Relaxed surfaces of Pd2PbBi (Cm)

Miller indices refer to the conventional cell with roughly a = 7.3 Å, b = 8.7 Å, c = 5.6 Å, beta = 108.3°. A slab's termination, or an adsorbate's site, needn't be the most stable one. Unless it was free, the lattice is the bulk crystal's, which may come from another functional.

A (001) slab with H added as an adsorbate (8 Bi, 1 H, 8 Pb and 16 Pd atoms), relaxed in RPBE with the first 16 atoms held:
33
Lattice="4.6785 5.7011 0 -6.947 5.7011 0 0 0 22.9456" pbc="T T F"
Bi -1.327 1.557 6.076
Bi -5.161 4.703 6.076
Bi 0.652 4.703 6.076
Bi -2.462 7.258 6.076
Pd 1.647 2.007 6.546
Pd 0.513 7.709 6.546
Pd -2.296 4.286 6.595
Pd 3.517 4.286 6.595
Pd -0.325 3.073 8.366
Pd -3.87 5.982 8.366
Pd 1.943 5.982 8.366
Pd -1.459 8.774 8.366
Pb 0.179 0.218 8.996
Pb -3.236 3.14 9.045
Pb 2.577 3.14 9.045
Pb -0.955 5.919 8.996
Bi -0.215 3.037 11.391
Bi -3.931 6.084 11.441
Bi -1.362 8.754 11.368
Bi 1.859 6.097 11.507
Pd 0.011 0.091 12.071
Pd -3.045 3.384 12.056
Pd 2.731 3.397 12.069
Pd -1.102 5.763 12.056
Pd -5.205 4.282 13.801
Pd -2.405 7.704 13.802
Pd -1.263 2 13.912
Pd 0.609 4.28 13.906
Pb -5.288 7.209 14.35
Pb 0.439 7.286 14.356
Pb -2.361 4.799 14.546
Pb 3.557 4.714 14.558
H -0.37 3.181 14.9

A (001) slab with H added as an adsorbate (8 Bi, 1 H, 8 Pb and 16 Pd atoms), relaxed in RPBE with the first 16 atoms held:
33
Lattice="4.6785 5.7011 0 -6.947 5.7011 0 0 0 22.9456" pbc="T T F"
Bi -1.327 1.557 6.076
Bi -5.161 4.703 6.076
Bi 0.652 4.703 6.076
Bi -2.462 7.258 6.076
Pd 1.647 2.007 6.546
Pd 0.513 7.709 6.546
Pd -2.296 4.286 6.595
Pd 3.517 4.286 6.595
Pd -0.325 3.073 8.366
Pd -3.87 5.982 8.366
Pd 1.943 5.982 8.366
Pd -1.459 8.774 8.366
Pb 0.179 0.218 8.996
Pb -3.236 3.14 9.045
Pb 2.577 3.14 9.045
Pb -0.955 5.919 8.996
Bi -3.961 6.085 11.394
Bi 1.853 6.062 11.39
Bi -0.214 3.006 11.471
Bi -1.348 8.675 11.476
Pd -3.012 3.381 12.021
Pd -2.273 11.39 12.021
Pd -1.12 5.737 12.058
Pd -4.161 9.018 12.064
Pd -1.725 1.456 13.776
Pd -4.868 4.684 13.755
Pd 1.013 4.762 13.812
Pd -2.854 7.124 13.962
Pb 1.225 1.795 14.331
Pb 0.118 7.51 14.36
Pb -1.929 4.397 14.55
Pb -3.066 10.098 14.565
H -2.964 7.124 15.558

A (001) slab with CO added as an adsorbate (8 Bi, 1 C, 1 O, 8 Pb and 16 Pd atoms), relaxed in RPBE with the first 16 atoms held:
34
Lattice="4.6785 5.7011 0 -6.947 5.7011 0 0 0 22.9456" pbc="T T F"
Bi -1.327 1.557 6.076
Bi -5.161 4.703 6.076
Bi 0.652 4.703 6.076
Bi -2.462 7.258 6.076
Pd 1.647 2.007 6.546
Pd 0.513 7.709 6.546
Pd -2.296 4.286 6.595
Pd 3.517 4.286 6.595
Pd -0.325 3.073 8.366
Pd -3.87 5.982 8.366
Pd 1.943 5.982 8.366
Pd -1.459 8.774 8.366
Pb 0.179 0.218 8.996
Pb -3.236 3.14 9.045
Pb 2.577 3.14 9.045
Pb -0.955 5.919 8.996
Bi 1.841 6.123 11.433
Bi -1.329 8.761 11.355
Bi -0.192 2.967 11.482
Bi -3.908 6.076 11.468
Pd 2.794 3.442 11.979
Pd -1.11 5.731 11.989
Pd -0.067 0.14 12.173
Pd -2.947 3.304 12.177
Pd -2.415 7.686 13.724
Pd -5.162 4.347 13.777
Pd 0.723 4.424 13.759
Pd -1.214 2.093 14.284
Pb -5.261 7.279 14.31
Pb 0.387 7.299 14.315
Pb -2.289 4.865 14.539
Pb 3.572 4.6 14.567
C -1.236 1.983 16.202
O -1.193 1.988 17.361

A (001) slab with CO added as an adsorbate (8 Bi, 1 C, 1 O, 8 Pb and 16 Pd atoms), relaxed in RPBE with the first 16 atoms held:
34
Lattice="4.6785 5.7011 0 -6.947 5.7011 0 0 0 22.9456" pbc="T T F"
Bi -1.327 1.557 6.076
Bi -5.161 4.703 6.076
Bi 0.652 4.703 6.076
Bi -2.462 7.258 6.076
Pd 1.647 2.007 6.546
Pd 0.513 7.709 6.546
Pd -2.296 4.286 6.595
Pd 3.517 4.286 6.595
Pd -0.325 3.073 8.366
Pd -3.87 5.982 8.366
Pd 1.943 5.982 8.366
Pd -1.459 8.774 8.366
Pb 0.179 0.218 8.996
Pb -3.236 3.14 9.045
Pb 2.577 3.14 9.045
Pb -0.955 5.919 8.996
Bi -1.39 8.742 11.35
Bi -0.217 3.015 11.399
Bi -3.901 6.033 11.387
Bi 1.828 6.096 11.438
Pd -0.054 0.109 12.113
Pd -3.029 3.326 12.11
Pd 2.674 3.418 12.111
Pd -1.074 5.727 12.107
Pd -2.395 7.737 13.807
Pd -0.571 9.951 13.781
Pd -1.247 2.042 14.103
Pd 0.544 4.234 14.091
Pb -5.218 7.13 14.227
Pb 0.45 7.26 14.379
Pb -2.494 4.893 14.517
Pb 3.521 4.717 14.595
C -0.34 3.139 15.598
O -0.286 3.102 16.779

A (001) slab with CO added as an adsorbate (8 Bi, 1 C, 1 O, 8 Pb and 16 Pd atoms), relaxed in RPBE with the first 16 atoms held:
34
Lattice="4.6785 5.7011 0 -6.947 5.7011 0 0 0 22.9456" pbc="T T F"
Pb -2.118 4.502 5.955
Pb 3.695 4.502 5.955
Pb 1.357 1.653 6.137
Pb 0.222 7.354 6.137
Pd -1.564 1.661 6.726
Pd -5.012 4.491 6.726
Pd 0.8 4.491 6.726
Pd -2.698 7.363 6.726
Pd 0.004 0.004 8.471
Pd -3.063 3.351 8.508
Pd 2.75 3.351 8.508
Pd -1.131 5.705 8.471
Bi -0.215 2.953 9.045
Bi -4.009 6.067 9.045
Bi 1.804 6.067 9.045
Bi -1.349 8.654 9.045
Pb -3.255 3.117 11.419
Pb 2.552 3.109 11.444
Pb 0.155 0.189 11.509
Pb -1.001 5.863 11.485
Pd 1.891 5.889 12.101
Pd -1.54 8.705 12.101
Pd -0.162 2.999 12.343
Pd -3.974 6.128 12.343
Pd 3.486 4.248 13.898
Pd -2.299 4.282 13.86
Pd 0.505 7.699 13.885
Bi -1.427 1.491 14.397
Bi -5.206 4.592 14.397
Bi 0.612 4.8 14.455
Bi -2.359 7.238 14.455
Pd 1.627 1.983 14.576
C 1.568 1.911 16.498
O 1.578 1.923 17.656

A (001) slab (8 Bi, 8 Pb and 16 Pd atoms), relaxed in RPBE with the first 16 atoms held:
32
Lattice="4.6785 5.7011 0 -6.947 5.7011 0 0 0 22.9456" pbc="T T F"
Bi -1.327 1.557 6.076
Bi -5.161 4.703 6.076
Bi 0.652 4.703 6.076
Bi -2.462 7.258 6.076
Pd 1.647 2.007 6.546
Pd 0.513 7.709 6.546
Pd -2.296 4.286 6.595
Pd 3.517 4.286 6.595
Pd -0.325 3.073 8.366
Pd -3.87 5.982 8.366
Pd 1.943 5.982 8.366
Pd -1.459 8.774 8.366
Pb 0.179 0.218 8.996
Pb -3.236 3.14 9.045
Pb 2.577 3.14 9.045
Pb -0.955 5.919 8.996
Bi -0.22 3.016 11.401
Bi -1.361 8.72 11.397
Bi -3.949 6.075 11.486
Bi 1.862 6.085 11.475
Pd -0.005 0.036 12.041
Pd 2.748 3.379 12.044
Pd -1.127 5.728 12.036
Pd -3.059 3.364 12.053
Pd -1.304 1.938 13.831
Pd -5.166 4.341 13.801
Pd 0.652 4.34 13.81
Pd -2.471 7.612 13.804
Pb 0.4 7.287 14.327
Pb -5.408 7.288 14.354
Pb 3.584 4.656 14.545
Pb -2.233 4.664 14.552
